Relaxed crystal structures

LiLaAlGe2 (I-4m2), relaxed in r2SCAN:
{"group": "I-4m2", "cell": {"a": 4.237, "c": 11.266}, "sites": [["Li", "2a", 0, 0, 0], ["La", "2c", 0, 0.5, 0.25], ["Al", "2b", 0, 0, 0.5], ["Ge", "4f", 0, 0.5, 0.6335]]}

LiLaAlGe2 (P3m1), relaxed in r2SCAN:
{"group": "P3m1", "cell": {"a": 4.256, "c": 7.263}, "sites": [["La", "1a", 0, 0, 0], ["Ge", "1b", "1/3", "2/3", 0.2649], ["Al", "1b", "1/3", "2/3", 0.6155], ["Ge", "1c", "2/3", "1/3", 0.74], ["Li", "1c", "2/3", "1/3", 0.3818]]}
